Relaxed structures from a DFT study of a vacancy of N in BN (F-43m)

They can include metastable forms, forms that only their symmetry keeps from distorting, and reference structures, such as a clean host or a free molecule. Many lattices were held, and may come from another functional. Learned potentials proposed many of the starting structures, and made any amorphous part.

A supercell with the defect (108 B and 107 N atoms, charge -1), relaxed in r2SCAN:
215
Lattice="0 10.8294 0 -10.8294 0 0 0 0 10.8294" pbc="T T T"
B -10.82 0.006 0.008
B -3.611 0.004 0.008
B -1.801 1.817 0.008
B -3.613 7.212 0.008
B -5.424 9.023 0.008
B -1.803 9.025 0.008
N -9.919 0.908 0.906
N -6.325 0.908 0.898
N -2.707 0.913 0.902
N -8.122 2.711 0.902
N -4.516 2.718 0.898
N -0.899 2.717 0.906
N -9.925 4.514 0.902
N -6.319 4.514 0.902
N -2.707 4.514 0.902
N -8.122 6.317 0.902
N -4.516 6.311 0.906
N -0.899 6.311 0.898
N -9.919 8.121 0.898
N -6.325 8.121 0.906
N -2.707 8.116 0.902
N -8.122 9.929 0.902
N -4.521 9.929 0.902
N -0.894 9.929 0.902
B -9.02 0.002 1.806
B -5.424 0.006 1.796
B -1.803 0.004 1.796
B -10.827 1.809 1.806
B -7.222 1.808 1.806
B -3.613 1.817 1.796
B -9.024 3.612 1.807
B -5.416 3.614 1.807
B -1.805 3.616 1.806
B -10.828 5.415 1.806
B -7.22 5.417 1.807
B -3.609 5.413 1.806
B -9.022 7.22 1.807
B -5.416 7.22 1.806
B -1.801 7.212 1.796
B -10.82 9.023 1.796
B -7.223 9.027 1.806
B -3.611 9.025 1.796
N -8.122 0.906 2.711
N -4.526 0.918 2.678
N -0.899 0.908 2.697
N -9.926 2.71 2.711
N -6.32 2.712 2.708
N -2.709 2.717 2.7
N -8.122 4.514 2.71
N -4.513 4.514 2.711
N -0.901 4.514 2.711
N -9.924 6.316 2.708
N -6.318 6.319 2.711
N -2.706 6.312 2.7
N -8.122 8.123 2.711
N -4.515 8.121 2.697
N -0.889 8.111 2.678
N -9.92 9.928 2.7
N -6.324 9.931 2.7
N -2.707 9.929 2.677
B -7.217 0.002 3.614
B -3.63 0.023 3.56
B -9.029 1.804 3.616
B -5.415 1.808 3.609
B -1.81 1.805 3.6
B -7.22 3.612 3.614
B -3.609 3.609 3.614
B -0.002 3.608 3.616
B -9.024 5.416 3.614
B -5.412 5.421 3.616
B -1.805 5.42 3.614
B -10.828 7.221 3.609
B -7.215 7.225 3.616
B -3.605 7.225 3.601
B -9.027 9.027 3.614
B -5.412 9.032 3.601
B -1.784 9.007 3.561
B -0.002 10.827 3.601
N -9.937 0.896 4.513
N -6.31 0.903 4.513
N -2.725 0.907 4.453
N -8.123 2.707 4.516
N -4.511 2.702 4.513
N -0.911 2.7 4.513
N -9.929 4.514 4.516
N -6.315 4.515 4.516
N -2.707 4.514 4.516
N -8.121 6.322 4.516
N -4.504 6.329 4.513
N -0.904 6.327 4.513
N -9.934 8.126 4.513
N -6.307 8.133 4.513
N -2.689 8.123 4.454
N -8.122 9.929 4.516
N -4.514 9.948 4.454
N -0.9 9.911 4.453
B -3.414 9.222 5.257
B -1.996 10.64 5.257
B -7.212 1.8 5.416
B -3.6 1.769 5.416
B -0.042 1.765 5.418
B -9.031 3.605 5.417
B -5.408 3.605 5.416
B -1.809 3.602 5.418
B -7.212 5.424 5.417
B -3.605 5.427 5.418
B -0.007 5.424 5.416
B -9.032 7.229 5.416
B -5.372 7.264 5.419
B -1.814 7.261 5.416
B -7.21 9.031 5.418
B -0.038 9.036 5.416
B -9.034 10.827 5.418
B -5.375 10.822 5.416
N -4.448 0.841 6.317
N -0.966 0.841 6.316
N -8.122 0.901 6.317
N -9.943 2.694 6.317
N -6.302 2.694 6.317
N -2.707 2.693 6.317
N -8.122 4.514 6.317
N -4.508 4.514 6.317
N -0.906 4.514 6.317
N -9.943 6.335 6.317
N -6.302 6.335 6.317
N -2.707 6.336 6.317
N -8.122 8.128 6.317
N -4.449 8.187 6.317
N -0.966 8.188 6.317
N -9.943 9.929 6.317
N -6.301 9.929 6.317
B -9.032 1.8 7.217
B -5.372 1.765 7.215
B -1.814 1.768 7.217
B -7.213 3.605 7.217
B -3.605 3.602 7.215
B -0.007 3.605 7.217
B -9.031 5.424 7.217
B -5.408 5.424 7.217
B -1.809 5.427 7.215
B -7.212 7.229 7.217
B -3.601 7.261 7.217
B -0.042 7.264 7.215
B -9.034 9.031 7.215
B -5.376 9.036 7.217
B -7.21 10.827 7.215
B -0.039 10.822 7.217
B -1.997 9.218 7.376
B -3.418 10.639 7.376
N -9.934 0.903 8.12
N -6.308 0.896 8.121
N -8.121 2.707 8.118
N -4.504 2.7 8.121
N -0.904 2.702 8.12
N -9.929 4.515 8.118
N -6.315 4.514 8.118
N -2.707 4.514 8.118
N -8.123 6.321 8.118
N -4.511 6.326 8.121
N -0.911 6.329 8.121
N -9.937 8.132 8.121
N -6.31 8.126 8.121
N -8.122 9.929 8.118
N -2.689 0.907 8.18
N -2.725 8.122 8.18
N -4.515 9.911 8.18
N -0.9 9.947 8.18
B -9.027 0.002 9.019
B -7.215 1.804 9.017
B -3.605 1.804 9.033
B 0.001 1.808 9.024
B -9.024 3.612 9.02
B -5.412 3.608 9.017
B -1.805 3.609 9.019
B -7.22 5.416 9.02
B -3.61 5.42 9.019
B -0.003 5.421 9.017
B -9.029 7.224 9.017
B -5.415 7.221 9.024
B -1.81 7.224 9.033
B -7.217 9.027 9.019
B -0.003 9.032 9.033
B -5.412 10.826 9.033
B -1.784 0.023 9.073
B -3.63 9.007 9.073
N -8.122 0.906 9.922
N -4.515 0.908 9.937
N -9.924 2.712 9.926
N -6.318 2.71 9.923
N -2.706 2.716 9.934
N -8.122 4.514 9.924
N -4.513 4.514 9.923
N -0.901 4.514 9.922
N -9.926 6.319 9.923
N -6.32 6.316 9.926
N -2.709 6.312 9.934
N -8.122 8.123 9.923
N -0.899 8.121 9.937
N -9.92 9.931 9.934
N -6.324 9.928 9.934
N -0.889 0.918 9.956
N -4.526 8.111 9.956
N -2.707 9.929 9.957
B -7.223 0.002 10.827
B -9.022 1.808 10.827
B -5.417 1.809 10.828
B -10.828 3.614 10.827
B -7.22 3.612 10.827
B -3.609 3.616 10.827
B -9.024 5.417 10.827
B -5.416 5.415 10.827
B -1.805 5.413 10.827
B -10.827 7.22 10.828
B -7.222 7.22 10.827
B -9.02 9.027 10.827
